Relaxed structures from a DFT study of an adatom of Ti on free-standing monolayer GaSe

They can include metastable forms and reference structures, such as a clean host or a free molecule. Learned potentials proposed many of the starting structures, and made any amorphous part.

A slab (Ga72Se72Ti, charge +1, net moment 3 μB), relaxed in r2SCAN+rVV10:
145
Lattice="22.5035 0 0 -11.2517 19.4886 0 0 0 21" pbc="T T F"
Se 3.761 2.159 7.913
Se 7.507 2.16 7.895
Se 11.251 2.16 7.897
Se 14.996 2.158 7.915
Se 1.875 5.423 7.914
Se 5.63 5.414 7.891
Se 9.379 5.411 7.887
Se 13.127 5.414 7.895
Se 16.881 5.423 7.916
Se -3.747 8.657 7.924
Se -0.001 8.658 7.922
Se 3.749 8.667 7.894
Se 7.502 8.661 7.886
Se 11.255 8.661 7.888
Se 15.007 8.665 7.897
Se -5.622 11.91 7.912
Se -1.874 11.907 7.916
Se 1.874 11.91 7.911
Se 5.621 11.908 7.894
Se 9.378 11.905 7.891
Se 13.135 11.908 7.896
Se -7.501 15.16 7.921
Se -3.75 15.157 7.916
Se 0.003 15.158 7.916
Se 3.753 15.16 7.922
Se 7.493 15.153 7.915
Se 11.262 15.152 7.913
Se -5.627 18.405 7.921
Se -1.873 18.402 7.911
Se 1.881 18.405 7.923
Se -0.009 2.159 7.999
Se 18.765 2.158 8.006
Se -1.874 5.406 7.956
Se -9.38 18.408 7.953
Se 5.633 18.408 7.956
Se 9.378 18.416 7.997
Ga 7.51 6.499 9.05
Ga 9.378 9.736 9.05
Ga 3.766 0.001 9.089
Ga 7.508 0.002 9.07
Ga 11.248 0.002 9.072
Ga 14.99 0.001 9.093
Ga -1.872 3.267 9.137
Ga 1.907 3.264 9.052
Ga 5.648 3.256 9.057
Ga 9.379 3.251 9.055
Ga 13.109 3.255 9.061
Ga 16.848 3.265 9.056
Ga -3.757 6.507 9.094
Ga 0.01 6.507 9.092
Ga 3.77 6.509 9.057
Ga 11.248 6.499 9.052
Ga 14.987 6.508 9.061
Ga -5.629 9.747 9.073
Ga -1.874 9.749 9.083
Ga 1.882 9.747 9.071
Ga 5.631 9.741 9.053
Ga 13.126 9.741 9.055
Ga -7.499 12.986 9.071
Ga -3.748 12.992 9.076
Ga 0.001 12.992 9.077
Ga 3.752 12.986 9.071
Ga 7.5 12.968 9.057
Ga 11.256 12.969 9.058
Ga -9.369 16.226 9.089
Ga -5.62 16.237 9.081
Ga -1.874 16.239 9.076
Ga 1.873 16.237 9.083
Ga 5.622 16.227 9.092
Ga 9.378 16.206 9.053
Ga -11.234 19.478 9.132
Ga 7.487 19.475 9.136
Ga 3.776 0.005 11.521
Ga 7.511 0.002 11.503
Ga 11.244 0.002 11.505
Ga 14.98 0.004 11.524
Ga 2.03 3.337 11.474
Ga 5.676 3.262 11.489
Ga 9.379 3.254 11.487
Ga 13.082 3.261 11.493
Ga 16.726 3.336 11.477
Ga 0.019 6.515 11.524
Ga 3.79 6.531 11.488
Ga 7.514 6.502 11.482
Ga 11.243 6.502 11.484
Ga 14.968 6.529 11.493
Ga 18.738 6.514 11.526
Ga 5.633 9.74 11.485
Ga 9.378 9.731 11.482
Ga 13.123 9.74 11.488
Ga -5.631 9.75 11.505
Ga -1.874 9.751 11.514
Ga 1.884 9.75 11.503
Ga 7.491 12.941 11.489
Ga 11.265 12.942 11.489
Ga -7.498 12.983 11.503
Ga -3.748 12.993 11.508
Ga 0 12.992 11.508
Ga 3.75 12.983 11.503
Ga 9.378 16.064 11.475
Ga -5.619 16.237 11.512
Ga -1.874 16.239 11.508
Ga 1.871 16.236 11.514
Ga 5.619 16.215 11.524
Ga 13.136 16.216 11.521
Ga -1.869 3.305 11.578
Ga -11.205 19.464 11.575
Ga 7.46 19.451 11.578
Se 9.378 5.416 12.649
Se 7.506 8.659 12.648
Se 11.25 8.659 12.65
Se 3.811 2.181 12.673
Se 7.52 2.169 12.663
Se 11.236 2.168 12.664
Se 14.947 2.179 12.678
Se 5.645 5.423 12.651
Se 13.112 5.422 12.654
Se -1.873 5.452 12.712
Se 1.922 5.457 12.674
Se 16.837 5.455 12.678
Se -3.755 8.673 12.678
Se 0.009 8.673 12.677
Se 3.765 8.674 12.663
Se 14.992 8.674 12.665
Se -5.625 11.91 12.669
Se -1.874 11.912 12.673
Se 1.877 11.909 12.668
Se 5.622 11.891 12.663
Se 9.378 11.889 12.651
Se 13.134 11.892 12.663
Se -7.494 15.147 12.675
Se 3.745 15.145 12.677
Se 7.487 15.096 12.673
Se 11.269 15.098 12.673
Se -3.748 15.156 12.672
Se -0.001 15.156 12.673
Se -9.346 18.388 12.706
Se -5.613 18.406 12.675
Se -1.875 18.405 12.668
Se 1.863 18.405 12.677
Se 5.594 18.386 12.711
Se 0.257 2.32 12.899
Se 18.507 2.311 12.892
Se 9.369 18.104 12.904
Ti 20.635 1.077 13.114

A slab (Ga72Se72Ti, charge +1, net moment 3 μB), relaxed in r2SCAN+rVV10:
145
Lattice="22.5035 0 0 -11.2517 19.4886 0 0 0 21" pbc="T T F"
Se 0.021 2.177 7.305
Se 18.731 2.177 7.305
Se -1.876 5.451 7.311
Se -9.344 18.386 7.312
Se 5.592 18.386 7.312
Se 9.376 18.381 7.304
Se 3.758 2.169 7.37
Se 7.503 2.167 7.372
Se 11.249 2.167 7.371
Se 14.994 2.17 7.369
Se 1.883 5.418 7.37
Se 5.629 5.415 7.374
Se 9.376 5.415 7.374
Se 13.123 5.415 7.374
Se 16.87 5.418 7.369
Se -3.755 8.67 7.363
Se 0.004 8.67 7.363
Se 3.753 8.662 7.372
Se 7.502 8.66 7.375
Se 11.25 8.661 7.374
Se 14.999 8.662 7.371
Se -5.627 11.909 7.368
Se -1.876 11.912 7.365
Se 1.875 11.909 7.368
Se 5.626 11.906 7.372
Se 9.376 11.905 7.374
Se 13.126 11.906 7.372
Se -7.496 15.149 7.363
Se 3.744 15.149 7.363
Se 7.501 15.148 7.37
Se 11.251 15.148 7.371
Se -3.749 15.156 7.366
Se -0.003 15.156 7.366
Se -5.617 18.405 7.364
Se -1.876 18.406 7.368
Se 1.865 18.405 7.363
Ga -1.876 3.27 8.405
Ga -11.234 19.477 8.406
Ga 7.482 19.477 8.405
Ga 7.506 0.002 8.53
Ga 11.246 0.001 8.53
Ga 1.878 3.25 8.507
Ga 16.873 3.25 8.507
Ga 5.637 3.253 8.533
Ga 9.376 3.252 8.535
Ga 13.116 3.253 8.533
Ga -3.752 6.506 8.508
Ga 0 6.506 8.508
Ga 3.761 6.503 8.533
Ga 7.505 6.498 8.537
Ga 11.247 6.498 8.536
Ga 14.992 6.502 8.532
Ga -1.876 9.75 8.523
Ga 1.879 9.748 8.53
Ga 5.629 9.742 8.535
Ga 9.376 9.739 8.537
Ga 13.123 9.742 8.534
Ga 16.873 9.748 8.53
Ga -3.751 12.992 8.528
Ga -0.001 12.992 8.528
Ga 3.749 12.986 8.53
Ga 7.5 12.98 8.533
Ga 11.252 12.979 8.533
Ga 15.003 12.986 8.53
Ga -9.368 16.235 8.508
Ga -5.621 16.237 8.524
Ga -1.876 16.24 8.528
Ga 1.87 16.237 8.523
Ga 5.616 16.234 8.508
Ga 9.376 16.237 8.507
Ga -7.493 19.483 8.508
Ga 3.741 19.484 8.508
Ga -1.876 3.311 10.83
Ga -11.198 19.456 10.831
Ga 7.447 19.456 10.83
Ga -3.757 6.51 10.941
Ga 0.005 6.51 10.941
Ga -9.367 16.228 10.942
Ga 5.615 16.228 10.942
Ga -7.487 19.486 10.942
Ga 3.734 19.486 10.941
Ga 7.506 0.002 10.962
Ga 11.246 0.001 10.962
Ga 1.951 3.292 10.951
Ga 5.645 3.256 10.966
Ga 9.376 3.251 10.967
Ga 13.107 3.256 10.965
Ga 16.801 3.292 10.951
Ga 3.767 6.509 10.966
Ga 7.506 6.499 10.969
Ga 11.246 6.499 10.969
Ga 14.985 6.509 10.965
Ga -1.876 9.749 10.955
Ga 1.879 9.748 10.962
Ga 5.628 9.742 10.967
Ga 9.376 9.738 10.969
Ga 13.123 9.742 10.967
Ga 16.873 9.748 10.962
Ga -3.751 12.992 10.96
Ga -0.001 12.992 10.96
Ga 3.749 12.987 10.962
Ga 7.498 12.971 10.966
Ga 11.254 12.97 10.966
Ga 15.003 12.986 10.962
Ga -5.622 16.237 10.955
Ga -1.876 16.24 10.96
Ga 1.87 16.237 10.955
Ga 9.376 16.152 10.951
Se -0.044 2.14 12.014
Se 18.796 2.139 12.014
Se 9.376 18.456 12.015
Se 3.76 2.158 12.125
Se 7.504 2.164 12.131
Se 11.248 2.163 12.13
Se 14.992 2.158 12.124
Se -1.876 5.402 12.092
Se 1.873 5.426 12.124
Se 5.628 5.415 12.133
Se 9.376 5.413 12.132
Se 13.124 5.415 12.132
Se 16.878 5.425 12.124
Se -3.75 8.658 12.116
Se -0.002 8.658 12.116
Se 3.75 8.665 12.131
Se 7.501 8.661 12.133
Se 11.251 8.661 12.132
Se 15.001 8.665 12.13
Se -5.625 11.91 12.125
Se -1.876 11.908 12.122
Se 1.874 11.91 12.125
Se 5.622 11.907 12.131
Se 9.376 11.906 12.133
Se 13.129 11.907 12.131
Se -7.504 15.16 12.117
Se -3.752 15.158 12.122
Se 0 15.158 12.122
Se 3.752 15.16 12.117
Se 7.49 15.153 12.124
Se 11.262 15.152 12.124
Se -9.387 18.411 12.092
Se -5.63 18.406 12.117
Se -1.876 18.404 12.125
Se 1.878 18.406 12.117
Se 5.635 18.412 12.091
Ti 20.628 1.082 13.696

A slab (Ga72Se72Ti, charge +2, net moment 2 μB), relaxed in HSE06:
145
Lattice="22.6561 0 0 -11.328 19.6207 0 0 0 21" pbc="T T F"
Se 0.001 2.218 7.436
Se -7.518 15.243 7.436
Se 7.521 15.243 7.436
Se 11.329 15.239 7.431
Se -9.419 18.543 7.433
Se 9.422 18.542 7.432
Se 3.788 2.194 7.478
Se 7.56 2.185 7.484
Se 11.329 2.182 7.484
Se 15.098 2.185 7.484
Se 18.87 2.195 7.477
Se 9.443 5.45 7.484
Se 13.216 5.45 7.483
Se -1.89 5.461 7.478
Se 1.893 5.46 7.478
Se 5.669 5.454 7.483
Se 16.989 5.454 7.482
Se -3.775 8.721 7.481
Se 0.001 8.723 7.48
Se 3.778 8.721 7.482
Se 7.553 8.716 7.483
Se 11.329 8.713 7.484
Se 15.106 8.716 7.482
Se -5.656 11.983 7.478
Se -1.885 11.99 7.48
Se 1.887 11.99 7.48
Se 5.659 11.983 7.478
Se 9.434 11.975 7.478
Se 13.224 11.975 7.477
Se -3.764 15.26 7.478
Se 0.001 15.262 7.482
Se 3.767 15.26 7.478
Se -5.646 18.534 7.478
Se -1.882 18.533 7.483
Se 1.885 18.533 7.483
Se 5.648 18.534 7.477
Ga 0.001 0.029 8.504
Ga -9.415 16.337 8.504
Ga 9.417 16.337 8.504
Ga 3.797 0.012 8.581
Ga 7.576 0.012 8.637
Ga 11.329 0.008 8.64
Ga 15.082 0.012 8.637
Ga 18.861 0.012 8.579
Ga -1.894 3.29 8.616
Ga 1.896 3.29 8.616
Ga 5.687 3.285 8.638
Ga 9.45 3.276 8.642
Ga 13.208 3.276 8.641
Ga 16.971 3.285 8.637
Ga -3.782 6.547 8.637
Ga 3.784 6.547 8.637
Ga 7.559 6.537 8.64
Ga 11.329 6.531 8.641
Ga 15.099 6.537 8.64
Ga 0.001 6.551 8.633
Ga -5.661 9.802 8.637
Ga -1.886 9.811 8.637
Ga 1.889 9.811 8.637
Ga 5.663 9.802 8.637
Ga 9.44 9.785 8.637
Ga 13.219 9.785 8.637
Ga -7.538 13.066 8.615
Ga -3.766 13.076 8.633
Ga 0.001 13.08 8.637
Ga 3.769 13.076 8.633
Ga 7.54 13.066 8.616
Ga 11.329 13.058 8.579
Ga -5.643 16.348 8.616
Ga 5.645 16.348 8.616
Ga -1.878 16.354 8.637
Ga 1.88 16.354 8.637
Ga 0.001 0.105 10.95
Ga 3.957 0.104 11.045
Ga 18.7 0.106 11.043
Ga 11.33 12.871 11.042
Ga -9.349 16.299 10.95
Ga 9.352 16.3 10.95
Ga 7.597 0.018 11.097
Ga 11.329 0.01 11.098
Ga 15.061 0.019 11.097
Ga -1.903 3.298 11.074
Ga 1.905 3.298 11.075
Ga 5.702 3.299 11.097
Ga 9.453 3.278 11.1
Ga 13.205 3.278 11.1
Ga 16.956 3.3 11.097
Ga -3.782 6.548 11.094
Ga 3.784 6.548 11.095
Ga 7.561 6.536 11.098
Ga 11.329 6.527 11.1
Ga 15.098 6.536 11.098
Ga 0.001 6.55 11.09
Ga -5.66 9.801 11.094
Ga -1.886 9.812 11.094
Ga 1.888 9.812 11.094
Ga 5.662 9.801 11.095
Ga 9.435 9.764 11.096
Ga 13.224 9.764 11.096
Ga -7.535 13.054 11.074
Ga -3.766 13.076 11.09
Ga 0.001 13.08 11.094
Ga 3.769 13.077 11.09
Ga 7.537 13.055 11.074
Ga -5.631 16.351 11.074
Ga -1.877 16.354 11.095
Ga 1.879 16.354 11.095
Ga 5.634 16.352 11.074
Se 11.33 15.284 12.129
Se -9.459 18.52 12.129
Se 9.46 18.521 12.128
Se 0.001 2.176 12.225
Se -1.887 5.449 12.248
Se 1.89 5.449 12.248
Se -5.664 11.991 12.248
Se 5.667 11.992 12.248
Se -7.554 15.263 12.224
Se -3.776 15.262 12.248
Se 3.779 15.263 12.248
Se 7.558 15.264 12.224
Se 3.785 2.2 12.258
Se 7.562 2.186 12.262
Se 11.329 2.182 12.262
Se 15.096 2.186 12.262
Se 18.873 2.2 12.257
Se 5.668 5.458 12.261
Se 9.442 5.45 12.262
Se 13.216 5.45 12.262
Se 16.991 5.459 12.261
Se -3.774 8.722 12.255
Se 0.001 8.72 12.253
Se 3.776 8.722 12.255
Se 7.548 8.715 12.261
Se 11.329 8.711 12.262
Se 15.111 8.715 12.261
Se -1.888 11.992 12.253
Se 1.89 11.992 12.253
Se 9.429 11.974 12.256
Se 13.23 11.974 12.256
Se 0.001 15.26 12.255
Se -5.642 18.529 12.258
Se -1.879 18.53 12.261
Se 1.881 18.53 12.261
Se 5.644 18.529 12.257
Ti 11.329 17.441 13.569

A slab (Ga72Se72Ti, charge +2, net moment 2 μB), relaxed in HSE06:
145
Lattice="22.6561 0 0 -11.328 19.6207 0 0 0 21" pbc="T T F"
Se 0.001 2.247 7.382
Se -9.381 18.498 7.383
Se 9.383 18.498 7.383
Se 3.798 2.192 7.456
Se 7.564 2.182 7.479
Se 11.329 2.18 7.482
Se 15.094 2.183 7.48
Se 18.86 2.192 7.456
Se -1.895 5.469 7.474
Se 1.897 5.469 7.474
Se 5.672 5.459 7.479
Se 9.444 5.452 7.48
Se 13.214 5.452 7.481
Se 16.985 5.459 7.48
Se -3.777 8.725 7.486
Se 0.001 8.727 7.482
Se 3.779 8.725 7.485
Se 7.553 8.721 7.482
Se 11.329 8.717 7.48
Se 15.105 8.72 7.482
Se -5.661 11.987 7.486
Se -1.887 11.991 7.487
Se 1.888 11.991 7.487
Se 5.662 11.987 7.486
Se 9.437 11.98 7.479
Se 13.22 11.98 7.479
Se -7.539 15.245 7.475
Se 7.54 15.245 7.474
Se 11.329 15.237 7.456
Se -3.77 15.258 7.483
Se 0.001 15.26 7.487
Se 3.771 15.258 7.483
Se -5.643 18.529 7.475
Se -1.883 18.531 7.486
Se 1.884 18.531 7.486
Se 5.644 18.528 7.475
Ga 0.001 0 8.295
Ga 3.799 0.009 8.571
Ga 7.574 0.009 8.637
Ga 11.329 0.006 8.643
Ga 15.084 0.009 8.637
Ga 18.858 0.009 8.57
Ga 1.908 3.286 8.569
Ga 5.696 3.288 8.625
Ga 9.452 3.279 8.638
Ga 13.205 3.279 8.638
Ga 16.962 3.288 8.626
Ga 20.75 3.286 8.569
Ga 7.566 6.546 8.638
Ga 11.329 6.54 8.639
Ga 15.091 6.546 8.639
Ga 0.001 6.557 8.625
Ga 3.795 6.555 8.636
Ga 18.863 6.555 8.637
Ga -1.889 9.815 8.642
Ga 1.891 9.815 8.641
Ga 5.669 9.808 8.642
Ga 9.443 9.796 8.638
Ga 13.215 9.796 8.638
Ga 16.988 9.808 8.643
Ga 11.329 13.045 8.624
Ga -3.772 13.077 8.642
Ga 0.001 13.081 8.643
Ga 3.774 13.077 8.642
Ga 7.549 13.059 8.636
Ga 15.108 13.058 8.636
Ga -5.649 16.343 8.626
Ga 5.651 16.343 8.626
Ga 9.437 16.327 8.57
Ga 13.221 16.327 8.57
Ga -1.882 16.35 8.642
Ga 1.884 16.35 8.642
Ga -0.001 0.002 10.717
Ga 3.883 0.078 11.035
Ga 18.773 0.078 11.034
Ga 2.01 3.325 11.033
Ga 20.647 3.325 11.034
Ga 9.454 16.219 11.034
Ga 13.203 16.219 11.034
Ga 7.579 0.012 11.095
Ga 11.329 0.007 11.101
Ga 15.079 0.012 11.095
Ga 5.728 3.307 11.085
Ga 9.457 3.281 11.096
Ga 13.2 3.281 11.097
Ga 16.93 3.306 11.086
Ga 7.57 6.549 11.096
Ga 11.329 6.54 11.097
Ga 15.088 6.549 11.097
Ga 0.001 6.551 11.08
Ga 3.8 6.557 11.094
Ga 18.857 6.557 11.095
Ga -1.889 9.813 11.099
Ga 1.89 9.813 11.099
Ga 5.67 9.807 11.1
Ga 9.442 9.791 11.096
Ga 13.216 9.791 11.096
Ga 16.987 9.807 11.101
Ga 11.329 13.007 11.085
Ga -3.774 13.078 11.099
Ga 0.001 13.081 11.1
Ga 3.775 13.078 11.099
Ga 7.55 13.052 11.095
Ga 15.107 13.052 11.095
Ga -5.654 16.345 11.081
Ga 5.655 16.345 11.08
Ga -1.884 16.351 11.099
Ga 1.886 16.351 11.099
Se 0.001 2.113 12.093
Se -9.499 18.565 12.092
Se 9.5 18.565 12.092
Se 3.806 2.198 12.246
Se 18.852 2.197 12.247
Se -1.887 5.437 12.241
Se 1.888 5.437 12.241
Se 11.329 15.226 12.245
Se -7.563 15.268 12.241
Se 7.564 15.268 12.241
Se -5.675 18.537 12.242
Se 5.677 18.537 12.241
Se 7.565 2.185 12.258
Se 11.329 2.182 12.261
Se 15.092 2.185 12.259
Se 5.675 5.459 12.258
Se 9.444 5.452 12.259
Se 13.213 5.452 12.259
Se 16.983 5.459 12.259
Se -3.775 8.719 12.26
Se 0.001 8.709 12.253
Se 3.777 8.719 12.259
Se 7.554 8.719 12.261
Se 11.329 8.716 12.259
Se 15.103 8.719 12.261
Se -5.664 11.991 12.26
Se -1.888 11.99 12.258
Se 1.89 11.99 12.258
Se 5.666 11.991 12.259
Se 9.438 11.977 12.258
Se 13.219 11.977 12.258
Se -3.785 15.266 12.254
Se 0.001 15.262 12.258
Se 3.786 15.266 12.254
Se -1.888 18.532 12.26
Se 1.89 18.531 12.26
Ti 0.002 -0.001 13.618

A slab (Ga72Se72Ti, charge +1, net moment 1 μB), relaxed in HSE06:
145
Lattice="22.6561 0 0 -11.328 19.6207 0 0 0 21" pbc="T T F"
Se 5.616 18.503 7.745
Se 7.533 2.18 7.84
Se 11.315 2.183 7.823
Se 15.098 2.191 7.844
Se 18.863 2.188 7.837
Se 5.65 5.442 7.846
Se 9.425 5.447 7.822
Se 13.202 5.451 7.808
Se -3.774 8.721 7.834
Se -0.001 8.719 7.836
Se 3.767 8.704 7.841
Se 7.542 8.71 7.823
Se 11.32 8.717 7.812
Se 15.104 8.729 7.8
Se -5.66 11.993 7.825
Se -1.885 11.99 7.83
Se 1.889 11.987 7.827
Se 5.661 11.98 7.826
Se 9.433 11.979 7.812
Se 13.223 11.988 7.803
Se -7.551 15.262 7.838
Se -3.775 15.263 7.831
Se 0 15.26 7.823
Se 3.774 15.251 7.821
Se -5.667 18.53 7.837
Se -1.892 18.533 7.826
Se 1.876 18.533 7.818
Se 3.754 2.177 7.867
Se -1.892 5.441 7.886
Se 1.876 5.432 7.866
Se 16.987 5.458 7.861
Se 7.561 15.252 7.852
Se 11.33 15.255 7.869
Se -9.452 18.53 7.891
Se 9.434 18.514 7.85
Se -0.049 2.15 7.973
Ga 7.47 19.583 8.922
Ga 11.322 0.004 8.978
Ga 1.873 3.261 9.003
Ga 5.66 3.272 9.006
Ga 9.43 3.273 8.981
Ga 13.192 3.283 8.978
Ga 16.982 3.274 8.985
Ga 20.697 3.277 9.043
Ga 3.776 6.536 9.006
Ga 7.548 6.538 8.986
Ga 11.315 6.54 8.968
Ga -3.786 6.561 9.007
Ga 0.004 6.558 9.007
Ga 15.07 6.563 8.965
Ga -1.888 9.817 8.989
Ga 1.888 9.815 8.988
Ga 5.662 9.801 8.983
Ga 9.433 9.8 8.97
Ga 13.212 9.808 8.958
Ga 16.984 9.814 8.975
Ga 11.33 13.04 8.969
Ga -3.773 13.082 8.981
Ga 0.004 13.083 8.981
Ga 3.777 13.074 8.981
Ga 7.552 13.055 8.983
Ga 15.103 13.072 8.977
Ga -9.427 16.331 9.014
Ga -5.658 16.347 8.991
Ga 9.438 16.343 8.999
Ga -1.884 16.352 8.981
Ga 1.887 16.35 8.973
Ga 5.653 16.352 8.963
Ga -7.535 19.615 9.009
Ga -3.773 19.618 8.988
Ga 3.769 19.61 8.959
Ga 11.298 19.556 9.05
Ga 11.338 0.005 11.434
Ga 18.921 0.03 11.377
Ga 9.433 3.276 11.439
Ga 13.179 3.289 11.434
Ga 16.876 3.352 11.45
Ga 7.553 6.541 11.442
Ga 11.312 6.542 11.426
Ga 15.048 6.595 11.415
Ga -1.884 9.83 11.447
Ga 1.9 9.836 11.444
Ga 5.665 9.802 11.441
Ga 9.434 9.796 11.428
Ga 13.212 9.806 11.416
Ga 16.982 9.823 11.432
Ga 7.55 13.04 11.44
Ga 11.35 13.002 11.42
Ga -3.767 13.085 11.437
Ga 0.01 13.09 11.437
Ga 3.786 13.087 11.437
Ga 15.111 13.064 11.435
Ga -5.644 16.343 11.449
Ga -1.874 16.354 11.437
Ga 1.896 16.356 11.43
Ga 5.668 16.363 11.42
Ga -3.748 19.618 11.444
Ga 3.786 19.618 11.417
Ga 2.005 3.337 11.457
Ga 5.679 3.278 11.465
Ga -1.97 3.411 11.501
Ga 3.791 6.549 11.465
Ga -3.795 6.591 11.462
Ga 0.026 6.603 11.457
Ga 9.459 16.209 11.464
Ga -9.404 16.308 11.469
Ga -11.244 19.477 11.507
Ga -7.483 19.611 11.46
Se -0.084 2.132 12.646
Se 3.784 2.17 12.646
Se 7.555 2.176 12.606
Se 11.315 2.183 12.595
Se 15.065 2.179 12.593
Se 1.882 5.461 12.646
Se 5.669 5.453 12.617
Se 9.436 5.451 12.595
Se 13.198 5.464 12.589
Se 16.927 5.529 12.581
Se -1.857 5.56 12.638
Se 3.774 8.724 12.606
Se 7.551 8.715 12.596
Se 11.326 8.718 12.577
Se 15.089 8.744 12.591
Se -3.783 8.756 12.608
Se 0.016 8.763 12.614
Se -5.656 11.993 12.591
Se -1.878 12.005 12.597
Se 1.9 12.01 12.598
Se 5.66 11.978 12.599
Se 9.444 11.967 12.593
Se 13.232 11.961 12.594
Se -7.521 15.235 12.612
Se 7.531 15.229 12.599
Se 11.37 15.158 12.589
Se -3.757 15.26 12.597
Se 0.014 15.268 12.591
Se 3.791 15.274 12.583
Se -9.325 18.503 12.644
Se -5.617 18.523 12.616
Se -1.865 18.531 12.598
Se 1.905 18.538 12.582
Se 5.695 18.553 12.568
Se 18.775 2.681 12.957
Se 9.836 18.183 12.975
Ti 20.372 0.854 13.255

A slab (Ga72Se72Ti, charge +1, net moment 3 μB), relaxed in HSE06:
145
Lattice="22.6561 0 0 -11.328 19.6207 0 0 0 21" pbc="T T F"
Se 0 2.212 7.427
Se 3.786 2.186 7.437
Se 7.556 2.182 7.446
Se 11.328 2.181 7.442
Se 15.1 2.182 7.446
Se 18.87 2.186 7.436
Se -1.893 5.46 7.443
Se 1.892 5.46 7.443
Se 5.668 5.453 7.446
Se 9.442 5.451 7.442
Se 13.214 5.451 7.442
Se 16.988 5.453 7.446
Se -3.777 8.723 7.442
Se 0 8.723 7.445
Se 3.777 8.723 7.442
Se 7.552 8.72 7.442
Se 11.328 8.719 7.441
Se 15.103 8.72 7.442
Se -5.662 11.988 7.443
Se -1.888 11.991 7.445
Se 1.888 11.991 7.444
Se 5.662 11.988 7.442
Se 9.44 11.986 7.446
Se 13.216 11.986 7.446
Se 11.328 15.249 7.437
Se -7.546 15.252 7.444
Se -3.774 15.26 7.446
Se 0 15.26 7.445
Se 3.774 15.26 7.445
Se 7.545 15.252 7.443
Se -9.413 18.515 7.428
Se -5.653 18.529 7.443
Se -1.885 18.53 7.443
Se 1.885 18.53 7.443
Se 5.653 18.529 7.444
Se 9.412 18.515 7.428
Ga -0.001 0.001 8.463
Ga 3.797 0.008 8.579
Ga 7.566 0.004 8.598
Ga 11.328 0.003 8.598
Ga 15.09 0.004 8.598
Ga 18.858 0.008 8.578
Ga 1.905 3.284 8.578
Ga 5.678 3.278 8.597
Ga 9.446 3.275 8.597
Ga 13.21 3.275 8.597
Ga 16.978 3.278 8.597
Ga 20.75 3.285 8.578
Ga 0 6.548 8.595
Ga 7.559 6.543 8.597
Ga 11.328 6.54 8.597
Ga 15.096 6.543 8.597
Ga 3.786 6.55 8.597
Ga 18.87 6.551 8.598
Ga -1.89 9.813 8.598
Ga 1.89 9.813 8.598
Ga 5.666 9.809 8.597
Ga 9.441 9.802 8.597
Ga 13.215 9.802 8.597
Ga 16.99 9.809 8.597
Ga -3.775 13.078 8.599
Ga 0 13.08 8.599
Ga 3.775 13.078 8.598
Ga 7.548 13.067 8.598
Ga 11.328 13.065 8.597
Ga 15.107 13.067 8.598
Ga -5.657 16.347 8.596
Ga 5.657 16.347 8.596
Ga 9.436 16.328 8.579
Ga 13.219 16.328 8.578
Ga -1.885 16.351 8.599
Ga 1.885 16.351 8.599
Ga 0 0 10.896
Ga 3.851 0.047 11.037
Ga 18.805 0.046 11.037
Ga 1.966 3.312 11.036
Ga 20.69 3.312 11.036
Ga 9.443 16.262 11.037
Ga 13.213 16.262 11.036
Ga 7.574 0.004 11.055
Ga 11.328 0.003 11.055
Ga 15.081 0.004 11.055
Ga 5.698 3.29 11.057
Ga 9.45 3.277 11.054
Ga 13.206 3.277 11.054
Ga 16.958 3.29 11.057
Ga 0 6.549 11.051
Ga 7.563 6.546 11.054
Ga 11.328 6.54 11.054
Ga 15.093 6.545 11.054
Ga 3.791 6.558 11.054
Ga 18.865 6.558 11.055
Ga -1.89 9.813 11.055
Ga 1.89 9.813 11.055
Ga 5.667 9.809 11.054
Ga 9.441 9.798 11.054
Ga 13.215 9.798 11.054
Ga 16.989 9.809 11.054
Ga 11.328 13.041 11.057
Ga -3.774 13.078 11.055
Ga 0 13.081 11.055
Ga 3.774 13.077 11.055
Ga 7.544 13.059 11.054
Ga 15.112 13.059 11.055
Ga -5.657 16.346 11.051
Ga 5.656 16.346 11.051
Ga -1.885 16.351 11.055
Ga 1.884 16.351 11.055
Se 0 2.229 12.143
Se -9.399 18.507 12.143
Se 9.399 18.507 12.143
Se 3.796 2.192 12.226
Se 7.563 2.182 12.213
Se 11.328 2.181 12.212
Se 15.093 2.182 12.213
Se 18.86 2.191 12.226
Se -1.897 5.462 12.209
Se 1.897 5.461 12.209
Se 5.671 5.459 12.213
Se 9.443 5.452 12.212
Se 13.213 5.452 12.212
Se 16.985 5.459 12.213
Se -3.778 8.726 12.214
Se 0 8.72 12.209
Se 3.778 8.726 12.214
Se 7.552 8.72 12.212
Se 11.328 8.717 12.212
Se 15.103 8.72 12.212
Se -5.661 11.986 12.214
Se -1.888 11.991 12.211
Se 1.887 11.991 12.211
Se 5.66 11.986 12.214
Se 9.436 11.98 12.213
Se 13.22 11.98 12.213
Se -7.547 15.248 12.21
Se 7.547 15.248 12.21
Se 11.328 15.237 12.226
Se -3.777 15.261 12.21
Se 0 15.26 12.211
Se 3.777 15.261 12.209
Se -5.65 18.533 12.21
Se -1.882 18.53 12.214
Se 1.882 18.53 12.214
Se 5.65 18.533 12.21
Ti 0 0.001 13.573
